Relaxed structures: P41212 Ti5Si4(100) on P63/mmc Tb(10-11)

2 cells of Ti5Si4(100) on 7 of Tb(10-11), with [010] along [10-1-2]; the film is strained by +4.8% and −3.4% in the plane and +0.1% along its normal. The learned potential PET-MAD placed the film on the substrate, for up to three pairs of terminations. DFT then relaxed up to 6 Å on each side of the interface, with the rest of the substrate held and the rest of the film rigid, and the same atoms of each slab alone.

The interface (64 Si, 70 Tb and 80 Ti atoms), relaxed in r2SCAN+rVV10:
214
Lattice="0 12.9054 0 -12.7264 -6.4527 0 0 0 40.32" pbc="T T F"
Tb -10.907 1.066 6.979
Tb -7.271 1.066 6.979
Tb -3.635 1.066 6.979
Tb 0.001 1.066 6.979
Tb -9.089 7.519 6.979
Tb -5.453 7.519 6.979
Tb -1.817 7.519 6.979
Tb -9.093 -1.912 7.416
Tb -5.457 -1.912 7.416
Tb -10.911 4.541 7.416
Tb -7.275 4.541 7.416
Tb -3.639 4.541 7.416
Tb -0.003 4.541 7.416
Tb -1.821 10.994 7.416
Tb -10.909 -3.885 9.586
Tb -9.091 2.568 9.586
Tb -5.455 2.568 9.586
Tb -1.818 2.568 9.586
Tb -7.273 9.021 9.586
Tb -3.636 9.021 9.586
Tb 0 9.02 9.586
Tb -10.91 -0.413 10.067
Tb -7.274 -0.413 10.067
Tb -3.638 -0.413 10.067
Tb -9.092 6.04 10.067
Tb -5.456 6.04 10.067
Tb -1.819 6.04 10.067
Tb -0.001 12.493 10.067
Tb -9.09 -2.357 12.397
Tb -5.454 -2.357 12.397
Tb -10.908 4.096 12.397
Tb -7.272 4.096 12.397
Tb -3.636 4.096 12.397
Tb 0 4.096 12.397
Tb -1.818 10.549 12.397
Tb -10.908 -5.327 12.855
Tb -9.09 1.126 12.855
Tb -5.454 1.126 12.855
Tb -1.818 1.126 12.855
Tb -7.272 7.578 12.855
Tb -3.636 7.578 12.855
Tb 0 7.578 12.855
Tb -7.122 -0.824 14.942
Tb -8.876 5.682 14.911
Tb -11.132 -0.872 15.003
Tb -5.366 5.588 15.054
Tb -0.24 12.048 15.141
Tb -10.981 2.793 15.299
Tb -3.725 -0.871 15.363
Tb -1.959 5.651 15.465
Tb -8.974 -3.77 15.567
Tb -0.101 2.628 15.623
Tb -7.064 2.765 15.645
Tb -5.327 8.924 15.596
Tb -3.577 2.455 15.748
Tb -1.922 9.131 15.68
Tb -9.093 0.566 17.1
Tb -10.785 6.761 17.194
Tb -12.548 1.14 17.794
Tb -9.484 3.919 17.787
Tb -6.877 -2.352 17.897
Tb -10.647 -2.289 17.95
Tb -7.019 6.79 18.078
Tb -5.929 0.701 18.261
Tb -4.544 4.312 18.48
Tb -0.514 11.115 18.714
Tb -3.811 -1.874 18.969
Tb -1.159 4.674 18.964
Tb -2.623 1.413 19.334
Tb -3.011 7.703 19.307
Si -10.33 1.52 19.479
Si -10.67 -4.878 19.58
Ti -8.418 -3.771 19.696
Ti -8.071 2.68 19.758
Ti -9.078 -0.643 20.08
Ti -9.329 5.857 20.074
Si -5.654 8.882 20.29
Si -5.453 2.47 20.571
Ti -11.19 3.552 20.659
Ti -11.322 -2.819 20.768
Ti -6.506 -1.689 20.821
Ti -6.577 4.758 20.841
Ti -12.313 0.437 20.915
Si -1.132 9.36 20.939
Si -7.151 0.775 21.045
Si -7.342 7.232 21.005
Ti -12.422 -5.966 21.068
Si -1.166 2.974 21.191
Si -2.28 -0.694 21.365
Si -2.383 5.801 21.477
Si -8.85 -2.568 21.789
Ti -4.693 0.282 21.79
Si -8.854 3.904 21.756
Ti -4.858 6.806 21.816
Ti -9.743 -4.939 22.004
Ti -9.635 1.505 21.967
Ti -3.744 3.608 22.111
Ti -3.795 9.978 22.071
Si -10.559 -0.934 22.19
Si -10.663 5.463 22.208
Si -12.067 2.373 22.699
Si -12.108 -4.047 22.805
Ti -1.718 7.798 22.918
Ti -8.057 -0.544 23.002
Ti -1.748 1.296 22.963
Ti -6.909 2.637 23.019
Ti -8.11 5.906 23.014
Ti -6.895 9.048 23.001
Ti -0.562 4.689 23.103
Ti -0.522 11.093 23.066
Si -5.661 -1.52 23.28
Si -5.691 4.959 23.289
Si -4.243 1.638 23.891
Si -4.259 8.094 23.883
Ti -11.25 0.453 24.044
Ti -10.086 -2.84 24.099
Ti -3.285 -0.759 24.113
Ti -10.078 3.602 24.093
Ti -3.297 5.707 24.112
Ti -11.258 6.902 24.055
Si -8.725 1.321 24.422
Si -2.507 3.267 24.382
Si -8.738 7.782 24.424
Si -2.501 9.723 24.352
Si -7.385 -1.894 24.99
Si -0.943 0.1 25.007
Si -7.397 4.563 24.994
Si -0.953 6.571 24.994
Ti -0.127 8.971 25.204
Ti -0.141 2.516 25.254
Ti -4.931 3.618 25.303
Ti -6.071 6.846 25.344
Ti -4.92 10.069 25.311
Si -11.919 -1.524 25.398
Ti -6.066 0.392 25.358
Si -11.919 4.928 25.398
Si -10.483 -4.768 26.051
Si -10.483 1.685 26.051
Ti -2.897 1.404 26.337
Ti -1.686 4.585 26.332
Ti -2.897 7.857 26.337
Ti -1.686 11.038 26.332
Ti -8.074 -3.783 26.383
Ti -9.242 -0.605 26.376
Ti -8.074 2.67 26.383
Ti -9.242 5.847 26.376
Si -4.108 -0.912 26.662
Si -4.108 5.541 26.662
Si -5.575 2.32 27.311
Si -5.575 8.773 27.311
Ti -12.444 -6.05 27.381
Ti -11.304 -2.849 27.369
Ti -12.444 0.402 27.381
Ti -11.304 3.603 27.369
Ti -6.495 -1.718 27.5
Ti -6.495 4.735 27.5
Si -7.316 0.676 27.712
Si -1.052 2.681 27.714
Si -7.316 7.129 27.712
Si -1.052 9.134 27.714
Si -8.875 -2.49 28.332
Si -2.383 -0.516 28.295
Si -8.875 3.963 28.332
Si -2.383 5.937 28.295
Ti -9.675 1.533 28.548
Ti -9.675 7.986 28.548
Ti -3.729 3.64 28.608
Ti -3.729 10.093 28.608
Ti -4.877 0.368 28.666
Ti -4.877 6.821 28.666
Si -10.625 -0.875 28.776
Si -10.625 5.577 28.776
Si -12.057 -4.16 29.414
Si -12.057 2.293 29.414
Ti -6.9 2.586 29.579
Ti -6.9 9.039 29.579
Ti -1.767 1.365 29.707
Ti -0.583 4.625 29.666
Ti -1.767 7.818 29.707
Ti -0.583 11.078 29.666
Ti -8.11 -0.544 29.79
Ti -8.11 5.909 29.79
Si -5.687 -1.597 29.968
Si -5.687 4.856 29.968
Ti -10.181 -2.779 30.567
Si -4.302 1.774 30.584
Ti -10.181 3.674 30.567
Si -4.302 8.227 30.584
Ti -3.319 -0.682 30.767
Ti -11.114 0.425 30.816
Ti -3.319 5.771 30.767
Ti -11.114 6.878 30.816
Si -2.511 3.377 30.96
Si -2.511 9.829 30.96
Si -8.74 1.539 31.098
Si -8.74 7.992 31.098
Si -7.36 -2.19 31.614
Si -7.36 4.263 31.614
Si -0.881 0.065 31.705
Ti -5.998 0.227 31.75
Si -0.881 6.518 31.705
Ti -5.998 6.68 31.75
Ti -0.224 2.533 31.86
Ti -0.224 8.986 31.86
Si -12.007 -1.626 32.13
Ti -4.858 3.743 32.102
Si -12.007 4.827 32.13
Ti -4.858 10.195 32.102
Ti -2.823 1.448 32.661
Ti -2.823 7.901 32.661
Ti -1.907 4.571 32.988
Ti -1.907 11.023 32.988
Si -4.115 -0.628 33.306
Si -4.115 5.825 33.306

The strained slab of P41212 Ti5Si4(100) alone (64 Si and 80 Ti atoms), relaxed in r2SCAN+rVV10:
144
Lattice="0 12.9054 0 -12.7264 -6.4527 0 0 0 28" pbc="T T F"
Si -10.46 -5.046 6.978
Si -10.46 1.407 6.978
Ti -8.262 -3.798 7.359
Ti -8.262 2.655 7.359
Ti -9.17 -0.659 7.692
Ti -9.17 5.793 7.692
Ti -11.183 -2.982 8.212
Ti -11.183 3.471 8.212
Si -5.632 2.437 8.252
Si -5.632 8.89 8.252
Ti -6.564 -1.735 8.47
Ti -6.564 4.717 8.47
Ti -12.318 -5.85 8.613
Ti -12.318 0.603 8.613
Si -7.229 0.738 8.643
Si -7.229 7.19 8.643
Si -0.955 2.992 8.726
Si -0.955 9.445 8.726
Si -2.407 -0.736 9.261
Si -2.407 5.716 9.261
Si -8.849 -2.575 9.379
Si -8.849 3.878 9.379
Ti -4.752 0.36 9.507
Ti -4.752 6.812 9.507
Ti -9.676 1.486 9.574
Ti -9.676 7.938 9.574
Si -10.663 -0.995 9.757
Ti -3.792 3.563 9.769
Si -10.663 5.458 9.757
Ti -3.792 10.016 9.769
Si -12.033 -4.03 10.396
Si -12.033 2.423 10.396
Ti -8.122 -0.568 10.638
Ti -1.706 1.333 10.562
Ti -8.122 5.884 10.638
Ti -1.706 7.786 10.562
Ti -6.958 2.614 10.683
Ti -6.958 9.067 10.683
Ti -0.542 4.665 10.774
Ti -0.542 11.117 10.774
Si -5.702 -1.507 10.926
Si -5.702 4.945 10.926
Si -4.257 1.66 11.559
Si -4.257 8.113 11.559
Ti -10.065 -2.84 11.738
Ti -11.245 0.434 11.663
Ti -10.065 3.613 11.738
Ti -11.245 6.887 11.663
Ti -3.312 -0.743 11.803
Ti -3.312 5.71 11.803
Si -2.506 3.275 12.023
Si -2.506 9.728 12.023
Si -8.754 1.311 12.057
Si -8.754 7.764 12.057
Si -7.408 -1.887 12.638
Si -0.946 0.115 12.644
Si -7.408 4.565 12.638
Si -0.946 6.567 12.644
Ti -0.123 2.519 12.87
Ti -0.123 8.972 12.87
Si -11.919 -1.525 13.042
Ti -6.07 0.386 12.983
Ti -4.943 3.623 12.955
Si -11.919 4.928 13.042
Ti -6.07 6.839 12.983
Ti -4.943 10.076 12.955
Si -10.484 -4.768 13.695
Si -10.484 1.684 13.695
Ti -8.074 -3.784 14.027
Ti -9.242 -0.606 14.021
Ti -2.897 1.404 13.981
Ti -8.074 2.669 14.027
Ti -1.687 4.585 13.976
Ti -9.242 5.847 14.021
Ti -2.897 7.857 13.981
Ti -1.687 11.037 13.976
Si -4.109 -0.912 14.306
Si -4.109 5.54 14.306
Ti -12.445 -6.051 15.025
Ti -11.304 -2.85 15.013
Ti -12.445 0.402 15.025
Si -5.576 2.32 14.956
Ti -11.304 3.603 15.013
Si -5.576 8.773 14.956
Ti -6.496 -1.718 15.144
Ti -6.496 4.735 15.144
Si -7.317 0.676 15.356
Si -1.053 2.681 15.358
Si -7.317 7.128 15.356
Si -1.053 9.134 15.358
Si -2.384 -0.516 15.939
Si -2.384 5.937 15.939
Si -8.875 -2.49 15.977
Si -8.875 3.963 15.977
Ti -9.676 1.533 16.192
Ti -9.676 7.985 16.192
Ti -4.877 0.367 16.311
Ti -3.729 3.64 16.252
Ti -4.877 6.82 16.311
Ti -3.729 10.093 16.252
Si -10.625 -0.876 16.421
Si -10.625 5.577 16.421
Si -12.058 -4.161 17.058
Si -12.058 2.292 17.058
Ti -6.9 2.586 17.223
Ti -6.9 9.038 17.223
Ti -0.583 4.625 17.311
Ti -0.583 11.077 17.311
Ti -8.111 -0.544 17.434
Ti -1.768 1.365 17.352
Ti -8.111 5.909 17.434
Ti -1.768 7.817 17.352
Si -5.688 -1.597 17.612
Si -5.688 4.856 17.612
Ti -10.182 -2.78 18.211
Si -4.303 1.774 18.228
Ti -10.182 3.673 18.211
Si -4.303 8.226 18.228
Ti -3.319 -0.683 18.411
Ti -3.319 5.77 18.411
Ti -11.114 0.425 18.46
Ti -11.114 6.878 18.46
Si -2.512 3.376 18.604
Si -2.512 9.829 18.604
Si -8.741 1.539 18.742
Si -8.741 7.991 18.742
Si -7.361 -2.191 19.258
Si -0.881 0.065 19.35
Si -7.361 4.262 19.258
Si -0.881 6.517 19.35
Ti -5.999 0.226 19.394
Ti -5.999 6.679 19.394
Ti -0.225 2.532 19.504
Ti -0.225 8.985 19.504
Ti -4.859 3.742 19.746
Ti -4.859 10.195 19.746
Si -12.008 -1.626 19.774
Si -12.008 4.827 19.774
Ti -2.824 1.447 20.305
Ti -2.824 7.9 20.305
Ti -1.908 4.57 20.632
Ti -1.908 11.023 20.632
Si -4.116 -0.628 20.95
Si -4.116 5.825 20.95
